Relaxed structures from a DFT study of an ordered monolayer of the thiol C12H26S (R-SH → RS* + H*, R = dodecyl, H* on a surface anion) on bare GaN(10-10)

They can include metastable forms, forms that only their symmetry keeps from distorting, and reference structures, such as a clean host or a free molecule. Many lattices were held, and may come from another functional. Learned potentials proposed many of the starting structures, and made any amorphous part.

A slab (24 C, 24 Ga, 52 H, 24 N and 2 S atoms), relaxed in rev-vdW-DF2 with the first 24 atoms held:
126
Lattice="8.3763 4.5474 0 -2.4687 4.5474 0 0 0 48" pbc="T T F"
N 0.464 2.475 1
N 3.256 3.991 1
N 6.048 5.507 1
Ga 1.319 0.9 1.248
Ga 4.111 2.416 1.248
Ga 6.903 3.932 1.248
Ga -1.228 2.262 1.797
Ga 1.564 3.777 1.797
Ga 4.356 5.293 1.797
N -2.155 3.97 1.881
N 0.637 5.486 1.881
N 3.429 7.002 1.881
N -0.935 1.723 3.729
N 1.857 3.239 3.729
N 4.649 4.754 3.729
Ga -0.011 0.02 3.779
Ga 2.781 1.536 3.779
Ga 5.573 3.052 3.779
Ga 0.163 3.03 4.622
Ga 2.955 4.546 4.622
N -0.769 4.747 4.649
Ga 5.747 6.062 4.622
N 2.023 6.263 4.649
N 4.815 7.778 4.649
Ga 1.385 0.755 6.514
Ga 4.187 2.285 6.505
N 0.44 2.463 6.481
Ga 6.985 3.8 6.523
N 3.276 4.005 6.476
N 6.043 5.515 6.527
Ga 1.557 3.79 7.346
N 0.637 5.506 7.4
Ga -1.234 2.281 7.472
Ga 4.343 5.304 7.452
N 3.414 7.027 7.454
N 6.2 8.542 7.46
N 1.881 3.214 9.144
Ga 5.582 3.053 9.285
Ga 0.267 6.025 9.264
N -0.915 1.727 9.369
Ga -2.401 4.581 9.353
N 4.618 4.741 9.353
Ga 0.212 3.143 10.145
Ga 2.869 4.505 10.197
N -0.741 4.751 10.225
N 2.02 6.255 10.164
N 4.826 7.771 10.182
Ga 5.747 6.049 10.29
H 1.821 6.538 11.135
H 4.646 8.109 11.144
S 1.946 3.382 12.092
H -1.578 3.094 12.455
S 5.844 5.382 12.452
H 0.363 5.109 12.657
C 1.165 4.6 13.22
H 2.463 6.35 13.182
C 6.592 6.882 13.231
H -0.812 2.03 13.654
C 2.087 5.603 13.907
H 4.724 7.767 13.853
H 0.683 3.966 13.984
H 0.656 0.362 14.17
H 2.983 5.098 14.311
C 5.692 7.483 14.304
H 2.83 2.148 14.608
H 4.797 3.666 14.958
C -2.044 4.163 14.956
C 1.31 6.305 15.027
H 5.47 6.719 15.074
H -1.072 3.881 15.403
H 6.96 5.105 15.593
C 4.522 2.903 15.712
H 1.021 5.552 15.787
H 0.461 2.224 15.911
C 7.931 4.808 16.032
H 3.006 7.081 16.137
H 2.715 3.884 16.385
C 0.221 1.47 16.688
C 3.678 3.543 16.815
H 4.62 5.489 16.773
H 5.222 8.605 16.81
H 1.197 1.164 17.114
H 6.775 6.974 17.358
C 4.354 4.717 17.522
H 3.41 2.772 17.566
H 0.289 4.074 17.676
C -0.628 2.115 17.781
H 5.313 4.383 17.962
H 2.521 5.669 18.167
C 0.047 3.314 18.446
C 3.484 5.345 18.609
H 7.51 5.904 18.553
H 4.394 7.306 18.564
H 1.021 3.001 18.87
H -1.774 4.273 19.118
C 4.144 6.53 19.313
H 3.222 4.572 19.36
C -0.802 3.955 19.543
H 0.118 5.91 19.451
H 5.11 6.209 19.747
H 4.772 2.908 19.974
C -0.123 5.145 20.217
H -1.046 3.191 20.308
H 6.618 4.576 20.356
C 3.273 7.145 20.408
H 0.851 4.823 20.633
H 0.541 1.578 20.907
C 6.392 3.792 21.106
H 2.464 3.17 21.249
H 3.031 6.37 21.161
C 1.508 1.236 21.324
H 4.901 8.033 21.524
H 4.557 4.7 21.803
C 2.212 2.406 22.01
H -1.216 5.015 22.081
C 5.533 4.391 22.22
H 6.43 6.38 22.188
H 3.18 2.057 22.416
H 0.418 3.41 22.744
C 6.201 5.579 22.911
H 5.309 3.604 22.966
C 1.385 3.042 23.125
H 7.152 5.281 23.381
H 1.911 3.895 23.583
H 5.558 6.01 23.695
H 1.169 2.313 23.923

A slab (24 C, 24 Ga, 52 H, 24 N and 2 S atoms), relaxed in rev-vdW-DF2 with the first 24 atoms held:
126
Lattice="-8.053 1.5158 0 -0.3234 -6.0632 0 0 0 48" pbc="T T F"
N -2.652 -5.104 1
N -7.912 -2.072 1
N -5.12 -0.557 1
Ga -7.057 -3.647 1.248
Ga -4.265 -2.131 1.248
Ga -1.473 -0.616 1.248
Ga -1.551 -3.802 1.797
Ga -6.812 -0.77 1.797
Ga -4.02 0.746 1.797
N -5.271 -3.609 1.881
N -2.479 -2.093 1.881
N -7.74 0.939 1.881
N -1.259 -4.341 3.729
N -6.519 -1.309 3.729
N -3.727 0.207 3.729
Ga -0.334 -6.043 3.779
Ga -5.595 -3.012 3.779
Ga -2.803 -1.496 3.779
Ga -2.953 -4.549 4.622
N -6.677 -4.348 4.649
N -3.885 -2.832 4.649
Ga -8.214 -1.517 4.622
N -1.093 -1.316 4.649
Ga -5.422 -0.001 4.622
N -2.652 -5.093 6.521
Ga -6.984 -3.783 6.513
Ga -4.188 -2.271 6.51
N -7.931 -2.074 6.484
Ga -1.401 -0.746 6.515
N -5.111 -0.551 6.478
N -5.269 -3.594 7.414
Ga -6.827 -0.746 7.371
Ga -4.034 0.753 7.439
N -7.768 0.972 7.438
Ga -1.549 -3.788 7.465
N -2.489 -2.07 7.456
N -6.506 -1.338 9.164
Ga -8.322 -4.504 9.325
Ga -5.627 -3.072 9.273
Ga -2.802 -1.501 9.289
N -3.745 0.188 9.328
N -1.243 -4.316 9.377
N -6.666 -4.338 10.201
N -3.888 -2.841 10.175
Ga -8.111 -1.481 10.231
N -1.079 -1.331 10.193
Ga -5.532 0.037 10.16
Ga -2.974 -4.565 10.278
H -4.123 -2.53 11.13
H -1.222 -0.979 11.154
S -6.563 -1.19 12.132
S -2.874 -5.296 12.42
H -7.032 1.162 12.451
H -2.658 -2.874 12.692
C -6.884 0.315 13.143
C -2.841 -3.721 13.376
H -4.988 -3.47 13.472
H -0.93 -1.378 13.651
H -5.918 0.481 13.652
H -1.972 -3.77 14.052
C -4.127 -3.506 14.166
C -8.01 0.232 14.164
H -8.301 -3.68 14.33
H -4.006 -1.351 14.332
H -4.29 -4.381 14.825
H -7.893 -0.657 14.81
C -8.326 -4.553 15.012
C -4.084 -2.228 15.005
H -6.222 -2.081 15.298
H -2.077 0.141 15.38
H -7.383 -4.509 15.591
H -3.165 -2.223 15.623
C -5.302 -2.075 15.914
C -1.137 0.134 15.964
H -5.202 0.078 16.107
H -1.269 -3.781 16.171
H -5.375 -2.96 16.579
H -1.193 -0.756 16.622
C -1.377 -4.668 16.827
C -5.254 -0.81 16.77
H -3.507 -4.425 17.14
H -7.383 -0.642 17.147
H -0.452 -4.701 17.435
H -4.313 -0.803 17.354
C -2.582 -4.467 17.747
C -6.438 -0.658 17.724
H -6.588 -4.575 17.94
H -2.38 -2.322 17.949
H -2.693 -5.352 18.404
H -6.499 -1.551 18.377
C -2.481 -3.208 18.608
C -6.348 0.597 18.594
H -4.607 -2.964 18.95
H -0.42 -0.701 18.96
H -1.549 -3.246 19.204
H -5.409 0.566 19.18
C -3.673 -3.006 19.544
C -7.533 0.779 19.544
H -7.657 -3.142 19.749
H -3.468 -0.863 19.746
H -3.774 -3.893 20.201
H -7.617 -0.112 20.198
C -7.743 -4.029 20.408
C -3.558 -1.749 20.405
H -1.809 -5.301 20.793
H -5.676 -1.503 20.791
H -6.8 -4.065 20.986
H -2.615 -1.788 20.984
C -0.863 -5.341 21.367
C -4.731 -1.544 21.365
H -0.638 -3.202 21.534
H -4.508 0.596 21.534
H -4.82 -2.423 22.033
H -0.628 -0.157 22.036
C -0.726 -4.073 22.211
C -4.594 -0.277 22.21
H -2.849 -3.802 22.636
H -6.717 -0.013 22.637
H -7.828 -2.598 22.775
H -3.643 -0.317 22.773
C -1.89 -3.853 23.176
C -5.757 -0.06 23.176
H -1.774 -2.917 23.745
H -5.644 0.877 23.744
H -1.963 -4.679 23.903
H -5.827 -0.886 23.903

A slab (24 Ga and 24 N atoms), relaxed in rev-vdW-DF2 with the first 24 atoms held:
48
Lattice="-8.053 1.5158 0 -0.3234 -6.0632 0 0 0 48" pbc="T T F"
N -2.652 -5.104 1
N -7.912 -2.072 1
N -5.12 -0.557 1
Ga -7.058 -3.647 1.248
Ga -4.265 -2.131 1.248
Ga -1.473 -0.616 1.248
Ga -1.551 -3.802 1.797
Ga -6.812 -0.77 1.797
Ga -4.02 0.746 1.797
N -5.271 -3.609 1.881
N -2.479 -2.093 1.881
N -7.74 0.939 1.881
N -1.259 -4.341 3.729
N -6.519 -1.309 3.729
N -3.727 0.207 3.729
Ga -0.334 -6.043 3.779
Ga -5.595 -3.012 3.779
Ga -2.803 -1.496 3.779
Ga -2.953 -4.549 4.622
N -6.677 -4.348 4.649
N -3.885 -2.832 4.649
Ga -8.214 -1.517 4.622
N -1.093 -1.316 4.649
Ga -5.422 -0.001 4.622
N -2.651 -5.105 6.497
Ga -6.978 -3.794 6.529
Ga -4.186 -2.278 6.529
N -7.912 -2.073 6.496
Ga -1.394 -0.762 6.529
N -5.12 -0.557 6.497
Ga -4.359 -5.289 7.389
Ga -1.567 -3.773 7.389
N -5.286 -3.581 7.444
N -2.494 -2.065 7.444
Ga -6.828 -0.741 7.389
N -7.755 0.967 7.444
N -1.245 -4.367 9.299
N -6.505 -1.336 9.299
N -3.713 0.18 9.299
Ga -5.576 -3.047 9.391
Ga -2.784 -1.531 9.391
Ga -8.045 1.501 9.391
Ga -3.03 -4.408 9.965
Ga -0.238 -2.892 9.965
Ga -5.499 0.14 9.965
N -6.682 -4.339 10.219
N -3.89 -2.824 10.219
N -1.098 -1.308 10.219

A slab (24 C, 24 Ga, 52 H, 24 N and 2 S atoms), relaxed in rev-vdW-DF2 with the first 24 atoms held:
126
Lattice="8.3763 4.5474 0 -2.4687 4.5474 0 0 0 48" pbc="T T F"
N 0.464 2.475 1
N 3.256 3.991 1
N 6.048 5.507 1
Ga 1.319 0.9 1.248
Ga 4.111 2.416 1.248
Ga 6.903 3.932 1.248
Ga -1.228 2.262 1.797
Ga 1.564 3.777 1.797
Ga 4.356 5.293 1.797
N -2.155 3.97 1.881
N 0.637 5.486 1.881
N 3.429 7.002 1.881
N -0.935 1.723 3.729
N 1.857 3.239 3.729
N 4.649 4.754 3.729
Ga -0.011 0.02 3.779
Ga 2.781 1.536 3.779
Ga 5.573 3.052 3.779
Ga 0.163 3.03 4.622
Ga 2.955 4.546 4.622
N -0.769 4.747 4.649
Ga 5.747 6.062 4.622
N 2.023 6.263 4.649
N 4.815 7.778 4.649
Ga 1.395 0.759 6.517
Ga 4.186 2.279 6.513
N 0.466 2.478 6.487
Ga 6.975 3.796 6.512
N 3.269 4.003 6.5
N 6.03 5.504 6.494
Ga 1.568 3.795 7.405
N 0.635 5.51 7.433
Ga 7.13 6.821 7.395
N 6.199 8.536 7.432
Ga 4.35 5.31 7.463
N 3.415 7.029 7.452
N 7.437 6.247 9.244
Ga 5.568 3.052 9.286
N 1.88 3.217 9.269
Ga -2.425 4.57 9.316
N 4.646 4.762 9.345
Ga 0.283 6.024 9.316
Ga 0.109 3.118 9.99
N -0.764 4.726 10.209
N 2.031 6.246 10.172
N 4.817 7.764 10.176
Ga 2.936 4.512 10.293
Ga 5.779 6.061 10.285
H 1.843 6.573 11.134
H 4.67 8.093 11.142
H -1.777 3.628 12.324
S 2.913 3.796 12.441
S 6.537 5.722 12.393
H 3.282 6.196 12.654
C 6.41 7.423 13.107
C 2.816 5.431 13.297
H 1.749 5.691 13.405
H 5.384 7.568 13.483
H 0.066 2.919 13.846
H -0.878 5.226 14.047
C -0.959 3.071 14.234
H 4.594 5.27 14.502
H 3.507 7.634 14.534
C 3.517 5.471 14.649
C -1.096 4.474 14.832
H -1.117 2.307 15.021
H -2.151 4.643 15.125
H 3.13 4.674 15.312
C 3.307 6.849 15.29
H 2.239 6.971 15.555
H 0.864 4.579 15.755
H 2.309 2.326 15.877
C -0.196 4.717 16.043
H 6.64 4.718 16.295
H 5.242 6.982 16.251
C 4.175 7.115 16.518
C 2.079 1.561 16.646
H -0.401 3.949 16.816
H 1.009 1.701 16.897
C 6.434 3.971 17.088
H 3.964 6.359 17.301
H 5.366 4.103 17.351
H 2.95 3.973 17.706
H 1.526 6.219 17.657
C 2.923 1.818 17.895
H 5.9 8.697 18.045
H 7.302 6.43 18.082
C 7.301 4.278 18.309
C 2.716 3.214 18.481
H 1.644 3.355 18.722
H 0.213 5.604 18.663
C 7.08 5.683 18.87
H 6.007 5.816 19.112
H 4.627 8.078 19.101
H 4.629 3.344 19.49
H 3.585 5.642 19.508
C 3.557 3.491 19.727
H 0.618 1.302 19.87
H -0.437 3.591 19.86
C -0.455 1.442 20.108
C 3.348 4.895 20.293
H 3.318 2.74 20.507
H 2.275 5.04 20.524
C -0.676 2.853 20.653
H 7.691 5.25 20.901
H 6.626 7.541 20.876
H 5.254 5.046 21.316
H 4.229 7.338 21.28
C 4.179 5.195 21.54
H 0.143 5.314 21.629
H 1.224 3.039 21.679
C 0.147 3.173 21.901
C 3.965 6.612 22.073
H 3.933 4.461 22.333
H 2.888 6.767 22.273
C -0.091 4.587 22.43
H -1.167 4.717 22.648
H -0.089 2.438 22.697
H 5.851 6.775 23.16
C 4.77 6.913 23.335
H 1.81 4.793 23.481
C 0.731 4.912 23.675
H 4.615 7.949 23.678
H 0.563 5.948 24.014
H 4.48 6.24 24.159
H 0.469 4.24 24.509

A slab (12 C, 16 Ga, 26 H, 16 N and 1 S atoms), relaxed in rev-vdW-DF2 with the first 16 atoms held:
71
Lattice="5.5842 3.0316 0 -2.4687 4.5474 0 0 0 48" pbc="T T F"
N 0.464 2.475 1
N 3.256 3.991 1
Ga 1.319 0.9 1.248
Ga 4.111 2.416 1.248
Ga -1.228 2.262 1.797
Ga 1.564 3.777 1.797
N -2.155 3.97 1.881
N 0.637 5.486 1.881
N -0.935 1.723 3.729
N 1.857 3.239 3.729
Ga -0.011 0.02 3.779
Ga 2.781 1.536 3.779
Ga 0.163 3.03 4.622
Ga 2.955 4.546 4.622
N -0.769 4.747 4.649
N 2.023 6.263 4.649
Ga 1.395 0.76 6.514
Ga 4.188 2.277 6.519
N 0.463 2.476 6.491
N 3.257 3.997 6.501
Ga -1.226 2.289 7.417
Ga 1.545 3.791 7.409
N -2.163 3.999 7.438
N 0.619 5.508 7.433
N -0.91 1.717 9.302
N 1.852 3.214 9.282
Ga 0.357 6.075 9.319
Ga 3.086 7.558 9.324
Ga 2.884 4.667 9.952
N -0.756 4.718 10.155
N 2.02 6.265 10.21
Ga 0.177 3.022 10.286
H -0.917 5.071 11.118
S 0.757 2.448 12.387
H 4.355 4.065 12.451
H 3.297 6.332 12.593
C -0.799 1.805 13.121
C 3.745 5.886 13.502
H 2.2 4.405 13.836
H 3.503 2.061 13.852
H -0.464 1.264 14.022
H -1.341 3.679 14.045
C 2.649 5.263 14.369
C 1.536 6.231 14.763
H 1.345 2.39 15.208
H 0.068 4.707 15.177
H 4.44 2.567 15.27
H 3.11 4.845 15.286
C 0.501 5.589 15.684
C 1.85 1.989 16.108
H 0.384 0.452 16.519
H -0.83 2.659 16.596
H 2.287 2.871 16.618
H 1.007 5.195 16.587
C 0.826 1.33 17.029
C -0.292 2.268 17.482
H 1.342 0.923 17.919
H 3.864 3.741 17.931
H 0.148 3.154 17.977
H 2.649 5.966 18.011
C 4.299 4.629 18.43
C 3.17 5.547 18.895
H 1.746 3.966 19.257
H 4.843 4.239 19.312
H 2.95 1.627 19.363
H 3.599 6.417 19.431
C 2.154 4.843 19.794
C 1.008 5.752 20.235
H 2.671 4.437 20.683
H 0.268 5.208 20.844
H 1.379 6.599 20.833

A slab (12 C, 16 Ga, 26 H, 16 N and 1 S atoms), relaxed in rev-vdW-DF2 with the first 16 atoms held:
71
Lattice="5.5842 3.0316 0 -2.4687 4.5474 0 0 0 48" pbc="T T F"
N 0.464 2.475 1
N 3.256 3.991 1
Ga 1.319 0.9 1.248
Ga 4.111 2.416 1.248
Ga -1.228 2.262 1.797
Ga 1.564 3.777 1.797
N -2.155 3.97 1.881
N 0.637 5.486 1.881
N -0.935 1.723 3.729
N 1.857 3.239 3.729
Ga -0.011 0.02 3.779
Ga 2.781 1.536 3.779
Ga 0.163 3.03 4.622
Ga 2.955 4.546 4.622
N -0.769 4.747 4.649
N 2.023 6.263 4.649
Ga 1.383 0.76 6.514
Ga 4.196 2.279 6.518
N 0.438 2.467 6.493
N 3.278 4.005 6.497
Ga 1.554 3.792 7.36
N 0.62 5.499 7.405
Ga -1.237 2.283 7.474
N -2.164 4.004 7.468
N 1.863 3.21 9.169
Ga 0.374 6.083 9.268
N 4.649 4.747 9.425
Ga 3.059 7.542 9.358
Ga 0.23 3.071 10.205
Ga 2.825 4.586 10.154
N -0.76 4.74 10.175
N 1.997 6.254 10.221
H -0.883 5.078 11.141
S 1.664 3.194 12.114
H 1.828 6.152 12.732
H -0.065 4.617 13.092
C 0.948 4.302 13.397
C 1.828 5.525 13.642
H 2.872 5.198 13.808
H 4.47 3.712 14.122
H 0.849 3.696 14.312
H 2.744 2.023 14.726
C 1.351 6.334 14.848
C 4.598 3.089 15.029
H -2.371 4.386 15.094
H -0.899 2.814 15.546
H 1.433 5.723 15.768
H 3.073 4.06 16.218
C 4.166 3.877 16.265
H 0.401 2.008 16.431
C -0.693 2.179 16.429
H -0.631 4.921 16.991
H 4.329 3.257 17.168
C -1.09 2.929 17.7
H 3.397 6.116 17.705
H 0.709 4.125 17.823
C -0.388 4.276 17.858
H 2.143 2.457 18.443
H -0.871 2.296 18.58
H 0.619 0.605 19.191
C -0.752 5.006 19.151
H 1.043 6.21 19.227
C 2.416 1.809 19.298
H 2.549 4.538 19.882
H -0.501 4.365 20.017
C 2.091 2.531 20.605
H 0.997 2.677 20.676
H 3.898 3.747 20.728
C 2.803 3.878 20.729
H 2.367 1.883 21.457
H 2.529 4.404 21.657

A slab (12 C, 16 Ga, 26 H, 16 N and 1 S atoms), relaxed in rev-vdW-DF2 with the first 16 atoms held:
71
Lattice="0.3234 6.0632 0 -5.2608 3.0316 0 0 0 48" pbc="T T F"
N -4.797 5.507 1
N -2.005 7.022 1
Ga -3.942 3.932 1.248
Ga -1.15 5.448 1.248
Ga -1.228 2.262 1.797
Ga -3.697 6.809 1.797
N -2.155 3.97 1.881
N -4.624 8.518 1.881
N -0.935 1.723 3.729
N -3.404 6.27 3.729
Ga -0.011 0.02 3.779
Ga -2.48 4.567 3.779
N -3.561 3.231 4.649
N -0.769 4.747 4.649
Ga -5.098 6.062 4.622
Ga -2.306 7.578 4.622
Ga -3.869 3.801 6.512
Ga -1.073 5.304 6.519
N -4.815 5.508 6.496
N -1.992 7.027 6.492
N -2.168 3.971 7.425
Ga -3.709 6.839 7.375
N -4.636 8.564 7.445
Ga -1.236 2.266 7.46
N -3.39 6.24 9.171
Ga -2.413 4.555 9.284
Ga 0.274 6.046 9.334
N -0.941 1.719 9.422
N -3.546 3.217 10.184
N -0.784 4.758 10.212
Ga -5.075 6.191 10.157
Ga -2.387 7.52 10.221
H -3.688 3.552 11.148
S -3.472 6.399 12.137
H -4.819 8.392 12.454
H -1.055 3.442 12.826
C -4.493 7.577 13.119
C -0.462 3.83 13.678
H -3.858 7.982 13.925
H -1.812 1.416 14.155
H -1.106 4.588 14.163
H -4.666 5.048 14.222
C -0.153 2.703 14.664
C -1.391 1.9 15.059
H -2.175 2.587 15.437
H -2.448 5.605 15.621
H -4.941 6.161 15.569
H 0.006 6.211 15.737
C -1.103 0.833 16.115
C -2.01 6.085 16.518
H -2.79 6.772 16.902
H -0.672 1.315 17.014
H -3.35 3.685 17.117
H -0.928 4.335 17.188
C -1.709 5.022 17.573
C -2.93 4.207 17.998
H -3.725 4.894 18.349
H -1.266 5.509 18.463
H -3.925 7.904 18.624
H -1.807 2.517 18.743
C -2.617 3.187 19.093
C -3.818 2.341 19.514
H -4.617 3.003 19.904
H -2.213 3.714 19.978
H -4.792 5.981 20.122
H -2.355 6.691 20.171
C -3.151 7.349 20.567
C -4.353 6.505 20.987
H 0.115 4.103 21.426
H -3.041 1.786 21.454
H -4.076 5.744 21.734

A slab (16 Ga and 16 N atoms), relaxed in rev-vdW-DF2 with the first 16 atoms held:
32
Lattice="0.3234 6.0632 0 -5.2608 3.0316 0 0 0 48" pbc="T T F"
N -4.797 5.507 1
N -2.005 7.022 1
Ga -3.942 3.932 1.248
Ga -1.15 5.448 1.248
Ga -1.228 2.262 1.797
Ga -3.697 6.809 1.797
N -2.156 3.97 1.881
N -4.624 8.518 1.881
N -0.935 1.723 3.729
N -3.404 6.27 3.729
Ga -0.011 0.02 3.779
Ga -2.48 4.567 3.779
N -3.562 3.231 4.649
N -0.769 4.747 4.649
Ga -5.098 6.062 4.622
Ga -2.306 7.578 4.622
Ga -3.862 3.785 6.529
Ga -1.07 5.301 6.529
N -4.796 5.505 6.496
N -2.004 7.021 6.496
Ga -1.243 2.29 7.388
N -2.17 3.998 7.444
Ga -3.712 6.837 7.388
N -4.639 8.545 7.444
N -0.92 1.695 9.298
N -3.389 6.242 9.298
Ga -2.46 4.531 9.391
Ga -4.929 9.078 9.391
Ga -2.706 1.655 9.964
Ga 0.086 3.17 9.964
N -3.566 3.238 10.218
N -0.774 4.754 10.218

A slab (24 C, 40 Ga, 52 H, 40 N and 2 S atoms), relaxed in rev-vdW-DF2 with the first 40 atoms held:
158
Lattice="-2.1454 10.6106 0 -8.053 1.5158 0 0 0 48" pbc="T T F"
N -2.328 0.959 1
N -7.589 3.991 1
N -4.797 5.507 1
N -2.005 7.022 1
N -7.266 10.054 1
Ga -6.734 2.416 1.248
Ga -3.942 3.932 1.248
Ga -1.15 5.448 1.248
Ga -6.411 8.479 1.248
Ga -3.619 9.995 1.248
Ga -1.228 2.262 1.797
Ga -6.489 5.293 1.797
Ga -3.697 6.809 1.797
Ga -8.957 9.841 1.797
Ga -6.165 11.357 1.797
N -4.948 2.455 1.881
N -2.155 3.97 1.881
N -7.416 7.002 1.881
N -4.624 8.518 1.881
N -9.885 11.549 1.881
N -0.935 1.723 3.729
N -6.196 4.754 3.729
N -3.404 6.27 3.729
N -8.665 9.302 3.729
N -5.873 10.818 3.729
Ga -0.011 0.02 3.779
Ga -5.272 3.052 3.779
Ga -2.48 4.567 3.779
Ga -7.74 7.599 3.779
Ga -4.948 9.115 3.779
Ga -2.63 1.514 4.622
N -6.354 1.715 4.649
N -3.561 3.231 4.649
Ga -7.89 4.546 4.622
Ga -5.098 6.062 4.622
N -8.822 6.263 4.649
Ga -2.306 7.578 4.622
N -6.03 7.778 4.649
N -3.238 9.294 4.649
Ga -7.567 10.609 4.622
N -2.331 0.958 6.49
Ga -6.651 2.272 6.524
Ga -3.87 3.798 6.511
N -7.582 3.995 6.511
N -4.804 5.509 6.481
Ga -9.118 6.819 6.524
N -1.998 7.022 6.482
Ga -6.341 8.343 6.523
Ga -3.541 9.857 6.513
N -7.275 10.064 6.517
Ga -4.019 0.774 7.422
Ga -1.248 2.273 7.405
N -2.175 3.981 7.422
Ga -6.488 5.333 7.417
Ga -3.707 6.838 7.377
N -4.635 8.555 7.425
Ga -8.983 9.838 7.436
N -9.898 11.565 7.438
N -4.951 2.49 7.454
N -7.43 7.035 7.451
N -3.388 6.253 9.187
Ga -8.016 1.527 9.314
N -0.936 1.701 9.275
Ga -5.279 3.009 9.344
Ga -2.434 4.571 9.288
N -6.145 4.75 9.349
Ga -4.975 9.072 9.311
N -5.851 10.82 9.31
Ga -7.704 7.565 9.404
N -8.691 9.263 9.357
Ga -7.953 4.672 9.956
Ga -7.639 10.726 9.976
Ga -5.081 6.208 10.099
N -3.223 9.273 10.137
N -6.355 1.719 10.223
N -3.536 3.222 10.184
N -8.833 6.256 10.192
N -6.016 7.795 10.225
Ga -2.602 1.503 10.284
Ga -2.365 7.526 10.255
H -3.416 9.591 11.105
H -3.677 3.528 11.159
H -8.102 3.311 11.761
S -3.224 6.816 12.281
H -8.312 8.528 12.343
S -2.206 0.871 12.431
H -1.649 4.96 12.399
C -0.591 1.704 12.73
H -5.909 3.207 12.795
H -0.77 2.72 13.119
C -1.899 5.806 13.058
H -9.733 12.022 13.24
C -8.711 8.172 13.315
H -7.293 6.54 13.425
H -5.945 8.632 13.377
C -7.728 2.427 13.655
C -6.37 3.121 13.8
H -3.577 3.204 13.931
H -8.991 9.071 13.896
H -2.326 5.43 14.002
C -7.603 7.408 14.041
H -6.52 4.154 14.17
H -5.217 1.367 14.34
C -6.384 8.285 14.333
H -8.208 2.308 14.643
H -4.96 6.681 14.594
H -3.665 8.831 14.571
C -5.409 2.385 14.734
C -4.079 3.116 14.916
H -6.713 9.194 14.876
H -7.998 6.997 14.989
H -1.319 3.351 15.184
C -5.316 7.568 15.157
H -4.277 4.151 15.261
H -2.892 1.412 15.513
C -4.118 8.452 15.506
H -5.891 2.251 15.722
H -9.457 10.505 15.748
H -2.726 6.821 15.77
C -3.136 2.422 15.899
C -1.843 3.198 16.148
H -5.771 7.178 16.088
H -4.47 9.342 16.065
H -7.138 4.885 16.289
C -3.059 7.719 16.329
H -2.089 4.213 16.521
C -1.835 8.568 16.677
H -0.683 1.486 16.795
H -8.49 8.44 16.801
H -3.662 2.268 16.86
H -7.148 10.577 16.881
C -0.886 2.522 17.132
C -7.613 4.786 17.284
H -4.848 4.933 17.323
H -3.515 7.338 17.264
H -2.151 9.437 17.288
C -8.809 9.298 17.425
H -7.814 5.82 17.627
C -7.581 10.13 17.797
H -6.443 3.076 17.915
H -6.181 8.489 17.872
H -4.821 10.627 18.022
H -1.376 2.429 18.12
C -6.625 4.119 18.242
C -5.288 4.858 18.335
H -9.247 8.86 18.343
H -7.893 10.982 18.433
C -6.5 9.325 18.521
H -5.472 5.899 18.663
C -5.283 10.165 18.909
H -4.087 3.151 18.974
H -7.078 4.046 19.25
C -4.29 4.19 19.281
H -3.328 4.727 19.299
H -6.936 8.86 19.425
H -4.511 9.557 19.409
H -5.566 10.98 19.596
H -4.678 4.161 20.312
